Relaxed structures: AgMnTiS4

In AgMnTiS4, one Ti atom in 4 was replaced by Zr or In. All runs used one cell of 28 atoms, in which the atoms and the lattice relaxed.

AgMnTiS4 (started in Imma), spin-polarized, relaxed in HSE06 (doubtful: it relaxed to a cell whose proportions differ from the given one's by over 8%):
{"group": "C2/m", "cell": {"a": 13.162, "b": 7.033, "c": 7.17, "beta": 123.0}, "sites": [["Ag", "4i", 0.1136, 0.5, 0.8638], ["Mn", "2a", 0, 0, 0], ["Mn", "2c", 0, 0, 0.5], ["S", "4i", 0.2469, 0, 0.7247], ["S", "4i", 0.247, 0, 0.2693], ["S", "8j", 0.0237, 0.2218, 0.2737], ["Ti", "4f", 0.25, 0.25, 0.5]]}

AgMnTiS4 (started in Imma), spin-polarized, relaxed in HSE12 (doubtful: it relaxed to a cell whose proportions differ from the given one's by over 8%):
{"group": "C2/m", "cell": {"a": 13.166, "b": 7.036, "c": 7.179, "beta": 123.03}, "sites": [["Ag", "4i", 0.1133, 0.5, 0.8636], ["Mn", "2a", 0, 0, 0], ["Mn", "2c", 0, 0, 0.5], ["S", "4i", 0.2478, 0, 0.7246], ["S", "4i", 0.2479, 0, 0.2711], ["S", "8j", 0.0239, 0.2215, 0.2738], ["Ti", "4f", 0.25, 0.25, 0.5]]}

Zr substituting for Ti in AgMnTiS4 (Imma), 1 in 4, spin-polarized, relaxed in PBEsol:
{"group": "P2/m", "cell": {"a": 7.146, "b": 7.21, "c": 10.102, "beta": 90.65}, "sites": [["Ag", "2m", 0.2464, 0, 0.6273], ["Ag", "2n", 0.2562, 0.5, 0.8677], ["Mn", "4o", 0.2462, 0.2516, 0.2531], ["S", "2m", 0.0314, 0, 0.24], ["S", "2m", 0.46, 0, 0.2512], ["S", "2n", 0.0304, 0.5, 0.2616], ["S", "2n", 0.4631, 0.5, 0.2613], ["S", "4o", 0.239, 0.2369, 0.0161], ["S", "4o", 0.2494, 0.2722, 0.488], ["Ti", "1a", 0, 0, 0], ["Ti", "1f", 0, 0.5, 0.5], ["Ti", "1h", 0.5, 0.5, 0.5], ["Zr", "1d", 0.5, 0, 0]]}

Zr substituting for Ti in AgMnTiS4 (Imma), 1 in 4, spin-polarized, relaxed in HSE06 (doubtful: it relaxed to a cell whose proportions differ from the given one's by over 8%):
28
Lattice="-7.1236 0.0005 -0.0294 0.0005 -7.1778 0.0007 0.0366 -0.001 11.0756" pbc="T T T"
S -5.588 -1.795 0.127
S -1.589 -1.795 0.247
Ag -3.591 -5.383 1.19
S -0.076 -3.486 2.711
Zr -5.333 -1.794 2.747
S -0.076 -0.103 2.711
S -3.467 -3.486 2.812
Ti -1.772 -1.795 2.762
S -3.467 -0.103 2.812
Ag -7.075 -5.383 4.304
S -1.954 -1.794 5.277
S -5.079 -1.794 5.368
Mn -3.513 -7.175 5.558
Mn -3.514 -3.593 5.557
S -5.091 -5.384 5.788
S -1.95 -5.385 5.809
Ag -0.006 -1.795 6.809
S -3.533 -7.004 8.273
S 0.027 -7.004 8.327
Ti -5.315 -5.384 8.285
Ti -1.753 -5.384 8.3
S -3.533 -3.764 8.272
S 0.027 -3.764 8.327
Ag -3.5 -1.795 9.79
S -5.539 -5.383 10.783
S -1.556 -5.383 10.791
Mn 0.008 -7.175 11.043
Mn 0.007 -3.593 11.042

Zr substituting for Ti in AgMnTiS4 (Imma), 1 in 4, spin-polarized, relaxed in HSE12 (doubtful: it relaxed to a cell whose proportions differ from the given one's by over 8%):
28
Lattice="-7.1219 -0.001 -0.0316 -0.001 -7.1697 -0.001 0.0395 0.0013 11.1064" pbc="T T T"
S -5.585 -1.789 0.133
S -1.591 -1.79 0.256
Ag -3.594 -5.38 1.184
S -0.076 -3.479 2.72
S -0.076 -0.102 2.719
S -3.465 -3.482 2.818
Zr -5.332 -1.793 2.753
Ti -1.771 -1.792 2.768
S -3.465 -0.105 2.817
Ag -7.07 -5.376 4.32
S -1.95 -1.795 5.281
S -5.079 -1.796 5.372
Mn -3.512 -7.166 5.57
Mn -3.511 -3.588 5.571
S -5.089 -5.375 5.81
S -1.945 -5.373 5.833
Ag -0.006 -1.794 6.819
S -3.531 -6.992 8.295
S 0.028 -6.994 8.348
Ti -5.313 -5.377 8.305
Ti -1.752 -5.377 8.321
S -3.532 -3.759 8.294
S 0.028 -3.761 8.347
Ag -3.496 -1.79 9.824
S -5.536 -5.379 10.801
S -1.558 -5.38 10.809
Mn 0.008 -7.165 11.072
Mn 0.009 -3.587 11.072

In substituting for Ti in AgMnTiS4 (Imma), 1 in 4, spin-polarized, relaxed in PBEsol:
28
Lattice="-7.1875 0.0011 -0.1149 0.0011 -7.1505 -0.0015 0.1633 0.0021 10.0967" pbc="T T T"
S -1.621 -1.786 0.054
Ag -3.732 -5.362 1.158
S -0.084 -3.504 2.301
S -0.083 -0.07 2.301
In -5.35 -1.786 2.438
Ti -1.756 -1.787 2.495
S -3.429 -3.504 2.689
S -3.428 -0.069 2.689
Ag -6.966 -5.362 3.716
S -1.891 -1.788 4.936
Mn -3.418 -7.127 5.032
Mn -3.419 -3.597 5.034
S -4.93 -1.787 5.011
S -4.986 -5.361 5.076
S -1.859 -5.361 5.13
Ag -7.059 -1.785 6.134
S -3.466 -6.995 7.39
S -3.466 -3.727 7.391
Ti -5.267 -5.36 7.485
Ti -1.674 -5.361 7.543
S 0.118 -6.996 7.694
S 0.119 -3.728 7.696
Ag -3.477 -1.785 8.838
S -5.549 -5.36 9.895
S -1.488 -5.361 9.956
S -5.606 -1.783 9.961
Mn 0.072 -7.125 10.051
Mn 0.071 -3.595 10.053
